Relaxed structures: Fd-3m YRh2(111) on Pm-3m ZrRu(111)

3 cells of YRh2(111) on 4 of ZrRu(111), with [11-2] along [10-1]; the film is strained by +0.4% and +0.4% in the plane and −0.3% along its normal. The learned potential PET-MAD placed the film on the substrate, for up to three pairs of terminations. DFT then relaxed up to 6 Å on each side of the interface, with the rest of the substrate held and the rest of the film rigid, and the same atoms of each slab alone.

The interface (36 Rh, 28 Ru, 18 Y and 28 Zr atoms), relaxed in r2SCAN+rVV10:
110
Lattice="9.204 0 0 -4.602 7.9709 0 0 0 38.4" pbc="T T F"
Zr 0.001 2.656 6.64
Zr 4.603 2.656 6.64
Zr -2.3 6.641 6.64
Zr 2.302 6.641 6.64
Ru 2.299 1.324 7.586
Ru 6.901 1.324 7.586
Ru -0.002 5.309 7.586
Ru 4.6 5.309 7.586
Zr 2.3 3.983 8.333
Zr 6.902 3.983 8.333
Zr -0.001 7.969 8.333
Zr 4.601 7.969 8.333
Ru -0.002 2.654 9.307
Ru 4.6 2.654 9.307
Ru -2.303 6.64 9.307
Ru 2.299 6.64 9.307
Zr 2.3 1.328 10.262
Zr 6.902 1.328 10.262
Zr -0.001 5.313 10.262
Zr 4.601 5.313 10.262
Ru 2.3 3.984 11.207
Ru 6.902 3.984 11.207
Ru -0.001 7.969 11.207
Ru 4.601 7.969 11.207
Zr 0 2.657 12.159
Zr 4.602 2.657 12.159
Zr -2.301 6.642 12.159
Zr 2.301 6.642 12.159
Ru 2.301 1.328 13.099
Ru 6.903 1.328 13.099
Ru 0 5.314 13.099
Ru 4.602 5.314 13.099
Zr 4.594 0.006 14.031
Zr -2.305 3.999 14.039
Zr 2.325 3.982 14.057
Zr -4.587 7.951 14.062
Ru 0.012 2.666 14.925
Ru 4.59 2.652 14.957
Ru -2.294 6.631 14.959
Ru 2.326 6.64 14.97
Zr 6.919 1.287 15.857
Zr 0.079 5.357 15.915
Zr 2.286 1.307 15.967
Zr 4.568 5.334 16.003
Ru 6.857 3.977 16.731
Ru 0.053 7.949 16.779
Ru 2.296 4.019 16.853
Ru 4.628 7.925 16.905
Zr -0.039 2.752 17.712
Zr -2.193 6.558 17.75
Zr 4.535 2.622 17.8
Zr 2.393 6.691 18.146
Ru 6.824 1.377 18.298
Ru 2.35 1.153 18.588
Ru 0.071 5.35 18.584
Ru 4.773 5.02 18.71
Rh -2.062 4.11 19.488
Rh -0.185 7.712 19.554
Rh -0.162 1.5 19.798
Y 1.996 3.887 19.996
Y -3.547 7.104 20.419
Y 5.859 1.797 20.688
Rh -0.961 5.766 21.267
Rh -0.962 3.127 21.767
Rh 5.893 4.481 21.792
Rh 1.297 7.015 21.76
Rh 3.574 5.74 21.871
Rh 3.521 0.383 21.953
Rh 1.313 1.761 21.964
Rh 8.16 0.479 22.068
Rh 3.69 3.077 22.078
Y 1.209 4.451 23.25
Y -3.309 7.054 23.557
Y 5.912 1.785 23.676
Rh -1.792 4.476 23.941
Rh 2.761 7.047 24.026
Rh 2.833 1.757 24.083
Y -0.24 7.045 24.484
Y -0.207 1.819 24.57
Y 4.277 4.457 24.577
Rh 2.043 0.442 26.172
Rh 6.647 0.443 26.173
Rh 4.343 1.77 26.168
Rh 2.045 3.1 26.173
Rh 6.645 3.099 26.172
Rh -0.259 4.427 26.168
Rh -2.557 5.757 26.173
Rh 2.043 5.756 26.172
Rh 4.343 7.084 26.168
Y -0.258 1.772 27.789
Y 4.344 4.429 27.789
Y -0.258 7.086 27.789
Rh 5.876 1.773 28.39
Rh 1.274 4.43 28.39
Rh -3.328 7.087 28.39
Y 2.81 1.773 28.723
Y -1.792 4.43 28.723
Y 2.81 7.087 28.723
Rh 5.104 0.418 30.463
Rh 0.501 0.469 30.46
Rh 7.442 1.768 30.456
Rh 0.502 3.075 30.463
Rh 5.103 3.126 30.46
Rh 2.84 4.425 30.456
Rh 5.104 5.732 30.463
Rh 0.501 5.783 30.46
Rh -1.762 7.082 30.456
Y 2.828 1.773 31.842
Y -1.774 4.43 31.842
Y 2.828 7.087 31.842

The strained slab of Fd-3m YRh2(111) alone (36 Rh and 18 Y atoms), relaxed in r2SCAN+rVV10:
54
Lattice="9.204 0 0 -4.602 7.9709 0 0 0 25.6" pbc="T T F"
Rh -0.283 1.974 6.797
Rh -1.273 4.391 6.812
Rh -0.303 6.811 6.8
Y 6.143 1.613 7.219
Y 1.418 4.407 7.236
Y -3.072 7.163 7.209
Rh 8.333 0.386 8.841
Rh 1.441 1.76 8.802
Rh 6.011 4.378 8.762
Rh 1.442 7.043 8.796
Rh 3.723 0.433 8.851
Rh 3.759 3.086 8.917
Rh 3.785 5.713 8.919
Rh -0.87 3.029 9.008
Rh -0.871 5.765 9.005
Y 6.01 1.753 10.474
Y 1.391 4.406 10.5
Y -3.192 7.063 10.467
Rh 2.928 1.76 10.995
Rh -1.748 4.407 11.037
Rh 2.93 7.061 10.988
Y 4.451 4.413 11.541
Y -0.138 7.084 11.548
Y -0.137 1.732 11.552
Rh 2.134 0.422 13.16
Rh 6.738 0.422 13.161
Rh 4.434 1.75 13.156
Rh 2.136 3.079 13.161
Rh 6.736 3.079 13.16
Rh -0.168 4.407 13.156
Rh -2.466 5.736 13.161
Rh 2.134 5.735 13.16
Rh 4.434 7.064 13.156
Y -0.167 1.752 14.777
Y 4.435 4.408 14.777
Y -0.167 7.065 14.777
Rh 5.967 1.752 15.378
Rh 1.365 4.409 15.378
Rh -3.237 7.066 15.378
Y 2.901 1.753 15.71
Y -1.701 4.41 15.71
Y 2.901 7.067 15.71
Rh 0.592 0.449 17.448
Rh 7.533 1.748 17.444
Rh 5.194 3.105 17.448
Rh 2.931 4.405 17.444
Rh 0.592 5.762 17.448
Rh -1.671 7.061 17.444
Rh 5.194 0.398 17.451
Rh 0.592 3.054 17.451
Rh 5.194 5.712 17.451
Y 2.918 1.753 18.83
Y -1.683 4.41 18.83
Y 2.918 7.066 18.83

The interface (36 Rh, 28 Ru, 18 Y and 28 Zr atoms), relaxed in r2SCAN+rVV10:
110
Lattice="9.204 0 0 -4.602 7.9709 0 0 0 38.4" pbc="T T F"
Zr 0.001 2.656 6.913
Zr 4.603 2.656 6.913
Zr -2.3 6.641 6.913
Zr 2.302 6.641 6.913
Ru 2.299 1.324 7.859
Ru 6.901 1.324 7.859
Ru -0.002 5.309 7.859
Ru 4.6 5.309 7.859
Zr 2.3 3.983 8.607
Zr 6.902 3.983 8.607
Zr -0.001 7.969 8.607
Zr 4.601 7.969 8.607
Ru -0.002 2.654 9.581
Ru 4.6 2.654 9.581
Ru -2.303 6.64 9.581
Ru 2.299 6.64 9.581
Zr 2.3 1.328 10.536
Zr 6.902 1.328 10.536
Zr -0.001 5.313 10.536
Zr 4.601 5.313 10.536
Ru 2.3 3.984 11.481
Ru 6.902 3.984 11.481
Ru -0.001 7.969 11.481
Ru 4.601 7.969 11.481
Zr 0 2.657 12.433
Zr 4.602 2.657 12.433
Zr -2.301 6.642 12.433
Zr 2.301 6.642 12.433
Ru 2.301 1.328 13.372
Ru 6.903 1.328 13.372
Ru 0 5.314 13.372
Ru 4.602 5.314 13.372
Zr 2.311 3.99 14.322
Zr 6.899 3.988 14.319
Zr 0.002 7.968 14.317
Zr 4.607 7.958 14.321
Ru 0.003 2.652 15.231
Ru 4.592 2.66 15.226
Ru -2.293 6.629 15.226
Ru 2.313 6.649 15.227
Zr 2.29 1.323 16.179
Zr 6.905 1.341 16.174
Zr 0.012 5.301 16.18
Zr 4.607 5.31 16.246
Ru 6.863 3.927 17.072
Ru 2.271 4.045 17.079
Ru -4.53 7.962 17.074
Ru -0.002 7.969 17.052
Zr 0 2.647 18.128
Zr 4.514 2.639 18.077
Zr -2.239 6.571 18.073
Zr 2.337 6.73 18.069
Ru 6.932 1.218 18.768
Ru 2.373 1.417 18.787
Ru -0.12 5.322 18.776
Ru 4.604 5.306 18.926
Y 6.344 3.119 20.481
Y 1.85 4.891 20.456
Y -3.604 7.887 20.46
Rh 3.322 2.655 20.813
Rh -1.675 5.533 20.808
Rh 2.924 7.759 20.816
Y -0.008 7.957 20.877
Y 0.012 2.649 21.691
Y 4.596 5.301 21.852
Rh 2.308 1.301 22.947
Rh 0.001 5.328 22.942
Rh 6.886 1.321 22.962
Rh 9.159 0.009 23.118
Rh 4.618 2.614 23.086
Rh 2.299 3.936 23.108
Rh -2.265 3.999 23.106
Rh 2.246 6.635 23.074
Rh -2.286 6.671 23.082
Y -0.002 7.963 24.505
Y -0.003 2.656 24.795
Y 4.6 5.306 24.874
Rh 1.539 0.04 25.188
Rh 6.168 2.623 25.188
Rh 1.496 5.297 25.184
Y 3.066 2.653 25.732
Y -1.536 5.31 25.732
Y 3.066 7.967 25.732
Rh 0.779 1.3 27.372
Rh 5.38 1.341 27.37
Rh 7.649 2.648 27.363
Rh 0.778 3.998 27.37
Rh 5.381 3.957 27.372
Rh 3.046 5.305 27.363
Rh 0.779 6.614 27.372
Rh -3.824 6.655 27.37
Rh -1.555 7.962 27.363
Y 3.065 2.647 29.007
Y -1.537 5.304 29.007
Y 3.065 7.961 29.007
Rh -0.002 2.65 29.447
Rh 4.6 5.307 29.447
Rh -0.002 7.964 29.447
Y 6.13 2.647 30.359
Y 1.528 5.304 30.359
Y -3.074 7.961 30.359
Rh 3.824 1.33 31.516
Rh 8.425 1.31 31.512
Rh 1.546 2.644 31.512
Rh -0.778 3.987 31.516
Rh 3.823 3.967 31.512
Rh -3.056 5.301 31.512
Rh -0.779 6.624 31.512
Rh 3.824 6.643 31.516
Rh 1.546 7.958 31.512

The strained slab of Fd-3m YRh2(111) alone (36 Rh and 18 Y atoms), relaxed in r2SCAN+rVV10:
54
Lattice="9.204 0 0 -4.602 7.9709 0 0 0 25.6" pbc="T T F"
Y 6.119 2.644 7.212
Y 1.517 5.301 7.212
Y -3.085 7.957 7.212
Rh 7.66 0.001 7.657
Rh 3.058 2.658 7.657
Rh -1.544 5.315 7.657
Y -0.013 2.652 8.423
Y 4.589 5.309 8.423
Y -0.013 7.966 8.423
Rh 9.19 0.004 9.822
Rh 2.301 1.345 9.849
Rh 6.898 1.327 9.823
Rh 4.588 2.661 9.822
Rh -2.301 4.002 9.849
Rh 2.296 3.984 9.823
Rh -0.014 5.318 9.822
Rh -2.306 6.641 9.823
Rh 2.301 6.659 9.849
Y -0.013 2.653 11.579
Y 4.589 5.31 11.579
Y -0.013 7.967 11.579
Rh 6.122 2.652 11.961
Rh 1.52 5.309 11.961
Rh -3.082 7.966 11.961
Y 7.659 0 12.526
Y 3.057 2.657 12.526
Y -1.545 5.314 12.526
Rh 0.771 1.305 14.165
Rh 5.372 1.345 14.163
Rh 7.64 2.653 14.157
Rh 0.769 4.002 14.163
Rh 5.373 3.961 14.165
Rh 3.038 5.31 14.157
Rh 0.771 6.618 14.165
Rh -3.832 6.659 14.163
Rh -1.564 7.966 14.157
Y 3.057 2.651 15.8
Y -1.545 5.308 15.8
Y 3.057 7.965 15.8
Rh -0.011 2.654 16.241
Rh 4.591 5.311 16.241
Rh -0.011 7.968 16.241
Y 6.122 2.652 17.152
Y 1.519 5.309 17.152
Y -3.082 7.966 17.152
Rh 3.815 1.334 18.309
Rh 8.416 1.315 18.306
Rh 1.537 2.648 18.306
Rh -0.787 3.991 18.309
Rh 3.814 3.972 18.306
Rh 6.139 5.305 18.306
Rh -0.788 6.628 18.306
Rh 3.815 6.648 18.309
Rh 1.537 7.962 18.306

The interface (36 Rh, 28 Ru, 18 Y and 28 Zr atoms), relaxed in r2SCAN+rVV10:
110
Lattice="9.204 0 0 -4.602 7.9709 0 0 0 38.4" pbc="T T F"
Zr 0.001 2.656 6.688
Zr 4.603 2.656 6.688
Zr -2.3 6.641 6.688
Zr 2.302 6.641 6.688
Ru 2.299 1.324 7.634
Ru 6.901 1.324 7.634
Ru -0.002 5.309 7.634
Ru 4.6 5.309 7.634
Zr 2.3 3.983 8.381
Zr 6.902 3.983 8.381
Zr -0.001 7.969 8.381
Zr 4.601 7.969 8.381
Ru -0.002 2.654 9.356
Ru 4.6 2.654 9.356
Ru -2.303 6.64 9.356
Ru 2.299 6.64 9.356
Zr 2.3 1.328 10.311
Zr 6.902 1.328 10.311
Zr -0.001 5.313 10.311
Zr 4.601 5.313 10.311
Ru 2.3 3.984 11.256
Ru 6.902 3.984 11.256
Ru -0.001 7.969 11.256
Ru 4.601 7.969 11.256
Zr 0 2.657 12.208
Zr 4.602 2.657 12.208
Zr -2.301 6.642 12.208
Zr 2.301 6.642 12.208
Ru 2.301 1.328 13.147
Ru 6.903 1.328 13.147
Ru 0 5.314 13.147
Ru 4.602 5.314 13.147
Zr 0.011 0.004 14.089
Zr 4.592 0.004 14.092
Zr -2.299 3.984 14.083
Zr 2.298 3.973 14.088
Ru 0.003 2.661 15.017
Ru 4.601 2.651 15.013
Ru -2.304 6.643 15.011
Ru 2.298 6.64 14.995
Zr 4.609 5.295 15.946
Zr 2.299 1.339 16.026
Zr 6.911 1.345 15.951
Zr -0.016 5.304 15.96
Ru 9.178 0.01 16.807
Ru 2.316 3.999 16.811
Ru 6.901 3.982 16.81
Ru -0.002 7.945 16.814
Zr 2.294 6.644 17.831
Zr -2.352 6.563 17.931
Zr 4.717 2.651 17.973
Zr -0.069 2.759 17.984
Ru 6.834 1.351 18.643
Ru 4.696 5.355 18.63
Ru 2.304 1.344 18.69
Ru -0.044 5.211 18.684
Y 9.074 0.189 19.684
Y 2.57 4.054 19.676
Y -0.096 7.711 19.717
Rh 6.213 2.682 20.746
Rh -2.964 5.365 20.684
Rh -0.814 4.019 20.97
Rh 3.808 1.863 21.059
Rh 1.164 2.402 21.076
Rh -2.593 7.853 21.148
Rh 6.608 0.16 21.198
Rh 1.239 5.601 21.23
Rh 3.819 6.197 21.22
Y -0.696 1.315 22.724
Y 3.85 3.982 22.722
Y -0.716 6.667 22.743
Rh 5.47 1.444 23.151
Rh 0.723 3.986 23.196
Rh -3.714 6.537 23.167
Y -2.255 3.985 23.742
Y 2.36 1.345 23.768
Y 2.356 6.654 23.852
Rh 4.664 0.003 25.349
Rh 6.963 1.331 25.346
Rh 0.062 2.66 25.349
Rh 2.362 3.988 25.346
Rh 4.664 5.317 25.349
Rh -2.24 6.645 25.346
Rh 0.064 0.004 25.351
Rh 4.666 2.661 25.351
Rh 0.064 5.318 25.351
Y 2.365 1.33 27.02
Y -2.236 3.987 27.02
Y 2.366 6.644 27.02
Rh -0.704 1.331 27.498
Rh 3.898 3.988 27.498
Rh -0.704 6.645 27.498
Y 5.433 1.329 28.026
Y 0.831 3.986 28.026
Y -3.771 6.643 28.026
Rh 7.732 0.015 29.667
Rh 0.819 1.318 29.671
Rh -1.457 2.654 29.672
Rh 3.13 2.672 29.667
Rh 5.421 3.975 29.671
Rh -1.472 5.329 29.667
Rh 3.145 5.311 29.672
Rh 0.819 6.632 29.671
Rh -1.457 7.968 29.672
Y 5.437 1.326 31.257
Y 0.835 3.983 31.257
Y -3.767 6.64 31.257
Rh 2.368 1.334 31.717
Rh -2.234 3.991 31.717
Rh 2.368 6.648 31.717

The strained slab of Fd-3m YRh2(111) alone (36 Rh and 18 Y atoms), relaxed in r2SCAN+rVV10:
54
Lattice="9.204 0 0 -4.602 7.9709 0 0 0 25.6" pbc="T T F"
Y -0.739 1.322 6.796
Y 3.86 3.978 6.796
Y -0.739 6.636 6.796
Rh 1.579 0.017 8.202
Rh 3.845 1.341 8.193
Rh 1.56 2.643 8.197
Rh 6.181 2.674 8.202
Rh -0.757 3.998 8.193
Rh -3.042 5.3 8.197
Rh 1.579 5.331 8.202
Rh 3.845 6.655 8.193
Rh 1.56 7.957 8.197
Y -0.744 1.329 9.884
Y 3.859 3.987 9.884
Y -0.744 6.643 9.884
Rh 5.396 1.34 10.283
Rh 0.794 3.997 10.283
Rh -3.808 6.654 10.283
Y 2.33 1.339 10.871
Y -2.272 3.995 10.871
Y 2.329 6.653 10.871
Rh 4.629 0.007 12.45
Rh 6.929 1.335 12.446
Rh 0.027 2.664 12.45
Rh 2.327 3.992 12.446
Rh 4.629 5.321 12.45
Rh -2.275 6.649 12.446
Rh 0.029 0.008 12.451
Rh 4.631 2.665 12.451
Rh 0.029 5.322 12.451
Y 2.331 1.334 14.12
Y -2.271 3.991 14.12
Y 2.331 6.648 14.12
Rh -0.738 1.335 14.599
Rh 3.864 3.992 14.599
Rh -0.738 6.649 14.599
Y 5.399 1.333 15.126
Y 0.797 3.99 15.126
Y -3.805 6.647 15.126
Rh 3.111 0.002 16.772
Rh 7.698 0.019 16.767
Rh 0.785 1.322 16.772
Rh -1.491 2.659 16.772
Rh 3.096 2.676 16.767
Rh 5.386 3.979 16.772
Rh -1.506 5.333 16.767
Rh 3.111 5.315 16.772
Rh 0.785 6.636 16.772
Y 5.402 1.33 18.358
Y 0.8 3.987 18.358
Y -3.801 6.644 18.358
Rh 2.333 1.338 18.817
Rh -2.268 3.995 18.817
Rh 2.333 6.652 18.817
